Relaxed point defects in Rb2CoWTe2O12 (C2/m)

Each is one defect in a periodic cell, named by the atoms that it adds and removes. Nearby atoms may have rearranged, and its site needn't be the most stable one. Unless it was free, the lattice is the bulk crystal's, which may come from another functional.

One O vacancy (Co6O71Rb12Te12W6), relaxed in r2SCAN+U:
107
Lattice="-11.9794 0 0.0261 21.8547 10.7121 -5.9182 21.8547 -10.7121 -5.9182" pbc="T T T"
Co 31.75 0.015 -11.784
O 35.36 0 -11.363
O 34.866 -2.206 -9.866
O 31.439 0.177 -9.887
O 28.937 1.271 -9.871
O 34.867 2.195 -9.926
O 28.912 -1.348 -9.778
Rb 25.745 -0.009 -9.658
Rb 31.886 -3.717 -9.621
Rb 31.923 3.643 -9.53
W 29.994 -0.049 -8.957
W 23.767 -3.603 -8.807
W 23.774 3.562 -8.812
Rb 27.643 3.622 -8.077
Rb 27.678 -3.642 -8.026
Rb 21.841 0.002 -7.919
O 24.643 -2.213 -7.78
O 18.702 -1.376 -7.802
O 24.692 2.192 -7.797
O 24.647 4.935 -7.772
O 18.753 -5.824 -7.722
O 24.678 -4.938 -7.748
O 22.341 3.515 -7.7
O 18.585 5.746 -7.738
O 16.413 -7.135 -7.6
O 22.355 -3.621 -7.626
O 18.074 1.195 -7.564
O 16.355 7.191 -7.612
O 20.439 2.146 -6.429
O 20.634 -9.383 -6.287
O 14.667 -8.518 -6.305
O 12.204 -7.131 -6.28
O 14.669 -5.776 -6.276
O 18.233 -3.622 -6.325
O 20.634 -2.227 -6.306
O 14.635 -1.336 -6.317
O 12.213 -0.017 -6.28
O 14.683 1.363 -6.264
O 20.568 4.929 -6.315
O 14.612 5.803 -6.299
O 20.682 -4.995 -6.217
O 18.07 3.528 -6.186
O 12.162 7.148 -6.214
O 14.657 8.526 -6.227
O 20.644 9.311 -6.123
Te 18.836 -8.95 -5.865
Te 12.871 -8.92 -5.882
Co 15.862 -7.149 -5.857
Te 12.867 -1.793 -5.886
Te 18.842 -1.834 -5.87
Te 12.871 1.778 -5.887
Co 21.804 3.521 -5.909
Te 12.821 5.342 -5.852
Te 18.811 5.313 -5.855
Te 18.825 8.894 -5.851
Te 12.874 -5.355 -5.844
Te 18.872 -5.394 -5.846
Co 9.871 -3.583 -5.831
O 17.023 -1.437 -5.803
Te 18.75 1.742 -5.75
Co 15.829 7.139 -5.842
Te 12.847 8.918 -5.824
Co 15.809 -0.015 -5.693
O 11.052 -9.309 -5.521
O 13.543 -3.569 -5.46
O 11.056 -2.2 -5.463
O 19.473 -0.056 -5.464
O 11.083 2.133 -5.462
O 13.529 3.568 -5.466
O 11.052 4.928 -5.463
O 17.058 -8.535 -5.406
O 19.518 -7.187 -5.401
O 17.069 -5.785 -5.43
O 11.086 -4.915 -5.387
O 17.018 5.765 -5.43
O 19.463 7.125 -5.408
O 17.047 8.505 -5.377
O 11.064 9.396 -5.373
O 17.04 1.298 -5.142
O 3.338 -7.157 -4.088
O 9.313 -3.529 -4.061
O 9.335 3.549 -4.077
O 3.333 7.115 -4.057
O 13.033 -5.763 -3.976
O 6.94 -2.238 -3.964
O 13.002 -1.372 -3.992
O 13.144 1.334 -4.005
O 13.02 5.755 -3.965
O 7.037 -4.956 -3.943
O 3.439 -0.218 -3.878
O 7.11 2.134 -3.884
O 7.017 4.897 -3.938
Rb 4.009 -3.526 -3.653
Rb 9.989 0.003 -3.704
Rb 4.001 3.584 -3.604
W 7.892 -3.581 -2.893
W 1.91 -0.043 -2.895
W 7.957 3.566 -2.902
Rb -0.155 3.522 -2.168
Rb -0.164 -3.595 -2.106
Rb 5.825 0.029 -2.142
O -3.161 -2.219 -1.807
O 2.749 -1.416 -1.786
O 2.786 1.352 -1.846
O -3.163 2.161 -1.808
O 0.464 -0.058 -1.722
O -3.682 -0.032 -0.324
